Relaxed structures: Fm-3m Ir(110) on R-3m YOF(0001)

5 cells of Ir(110) on 4 of YOF(0001), with [001] along [1-210]; the film is strained by −1.2% and −3.2% in the plane and +1.5% along its normal. The learned potential PET-MAD placed the film on the substrate, for up to three pairs of terminations. DFT then relaxed up to 6 Å on each side of the interface, with the rest of the substrate held and the rest of the film rigid, and the same atoms of each slab alone.

The interface (F24Ir45O24Y24), relaxed in r2SCAN+rVV10:
117
Lattice="3.786 0 0 0 13.1152 0 0 0 44.8" pbc="T T F"
F 1.896 1.097 7.172
F 0.003 4.375 7.172
F 1.896 7.654 7.172
F 0.003 10.933 7.172
Y 0 2.186 8.235
Y 1.893 5.464 8.235
Y 0 8.743 8.235
Y 1.893 12.022 8.235
O 0.002 0 8.806
O 1.895 3.279 8.806
O 0.002 6.558 8.806
O 1.895 9.836 8.806
O 0.001 2.186 10.491
O 1.894 5.465 10.491
O 0.001 8.744 10.491
O 1.894 12.023 10.491
Y 3.785 0 11.053
Y 1.892 3.279 11.053
Y 3.785 6.558 11.053
Y 1.892 9.837 11.053
F 1.893 1.093 12.113
F 0 4.372 12.113
F 1.893 7.65 12.113
F 0 10.929 12.113
F 0 0 13.469
F 1.893 3.279 13.469
F 0 6.558 13.469
F 1.893 9.836 13.469
Y 1.893 1.093 14.516
Y 0 4.372 14.516
Y 1.893 7.65 14.516
Y 0 10.929 14.516
O 0 2.186 15.071
O 1.893 5.465 15.071
O 0 8.743 15.071
O 1.893 12.022 15.071
O 1.893 1.093 16.788
O 0 4.372 16.788
O 1.893 7.65 16.788
O 0 10.929 16.788
Y 0 2.186 17.344
Y 1.893 5.465 17.344
Y 0 8.743 17.344
Y 1.893 12.022 17.344
F 0 0 18.39
F 1.893 3.279 18.39
F 0 6.558 18.39
F 1.893 9.836 18.39
F 3.783 8.737 19.747
F 1.899 12.023 19.745
F 0.004 2.2 19.769
F 1.886 5.457 19.768
Y 1.887 3.279 20.833
Y 3.774 6.564 20.811
Y 1.899 9.835 20.789
Y 0.013 13.112 20.785
O 0.009 10.923 21.338
O 1.908 1.084 21.356
O 3.777 4.381 21.403
O 1.88 7.658 21.36
O 1.909 9.857 23.049
O 0.025 13.085 23.035
O 1.878 3.231 23.098
O 3.763 6.618 23.062
Y 1.905 1.061 23.613
Y 1.877 7.661 23.625
Y 0.021 10.933 23.6
Y 3.768 4.395 23.665
F 1.843 5.487 24.485
F 0.005 2.01 24.699
F 0.009 8.864 24.679
F 1.964 12.027 24.709
Ir 3.032 1.566 26.825
Ir 3.03 9.339 26.819
Ir 3.022 12.014 26.789
Ir 3.038 4.167 26.884
Ir 3.03 6.729 26.882
Ir 1.132 0.209 28.061
Ir 1.141 2.845 28.11
Ir 1.142 5.448 28.139
Ir 1.135 8.061 28.103
Ir 1.137 10.698 28.059
Ir 3.035 1.515 29.456
Ir 3.032 6.765 29.535
Ir 3.035 9.389 29.451
Ir 3.022 12.009 29.45
Ir 3.035 4.139 29.554
Ir 1.138 0.203 30.861
Ir 1.139 2.817 30.877
Ir 1.139 5.453 30.884
Ir 1.139 8.086 30.875
Ir 1.137 10.701 30.861
Ir 3.031 1.518 32.238
Ir 3.031 4.141 32.238
Ir 3.031 6.764 32.238
Ir 3.031 9.387 32.238
Ir 3.031 12.01 32.238
Ir 1.139 0.206 33.572
Ir 1.139 2.829 33.572
Ir 1.139 5.452 33.572
Ir 1.139 8.075 33.572
Ir 1.139 10.698 33.572
Ir 3.032 1.517 34.963
Ir 3.032 4.14 34.963
Ir 3.032 6.763 34.963
Ir 3.032 9.386 34.963
Ir 3.032 12.009 34.963
Ir 1.141 0.206 36.37
Ir 1.141 2.829 36.37
Ir 1.141 5.452 36.37
Ir 1.141 8.075 36.37
Ir 1.141 10.698 36.37
Ir 3.036 1.517 37.608
Ir 3.036 4.14 37.608
Ir 3.036 6.763 37.608
Ir 3.036 9.386 37.608
Ir 3.036 12.009 37.608

The strained slab of Fm-3m Ir(110) alone (Ir45), relaxed in r2SCAN+rVV10:
45
Lattice="3.786 0 0 0 13.1152 0 0 0 24" pbc="T T F"
Ir 3.036 1.519 6.619
Ir 3.036 4.142 6.619
Ir 3.036 6.765 6.619
Ir 3.036 9.388 6.619
Ir 3.036 12.011 6.619
Ir 1.143 0.208 7.866
Ir 1.143 2.831 7.866
Ir 1.143 5.454 7.866
Ir 1.143 8.077 7.866
Ir 1.143 10.7 7.866
Ir 3.035 1.52 9.283
Ir 3.035 4.143 9.283
Ir 3.035 6.766 9.283
Ir 3.035 9.389 9.283
Ir 3.035 12.012 9.283
Ir 1.141 0.208 10.643
Ir 1.141 2.831 10.643
Ir 1.141 5.454 10.643
Ir 1.141 8.077 10.643
Ir 1.141 10.7 10.643
Ir 3.034 1.52 12.01
Ir 3.034 4.143 12.01
Ir 3.034 6.766 12.01
Ir 3.034 9.389 12.01
Ir 3.034 12.012 12.01
Ir 1.141 0.209 13.343
Ir 1.141 2.832 13.343
Ir 1.141 5.455 13.343
Ir 1.141 8.078 13.343
Ir 1.141 10.701 13.343
Ir 3.035 1.519 14.734
Ir 3.035 4.142 14.734
Ir 3.035 6.765 14.734
Ir 3.035 9.388 14.734
Ir 3.035 12.011 14.734
Ir 1.144 0.208 16.142
Ir 1.144 2.831 16.142
Ir 1.144 5.454 16.142
Ir 1.144 8.077 16.142
Ir 1.144 10.7 16.142
Ir 3.039 1.519 17.379
Ir 3.039 4.142 17.379
Ir 3.039 6.765 17.379
Ir 3.039 9.388 17.379
Ir 3.039 12.011 17.379
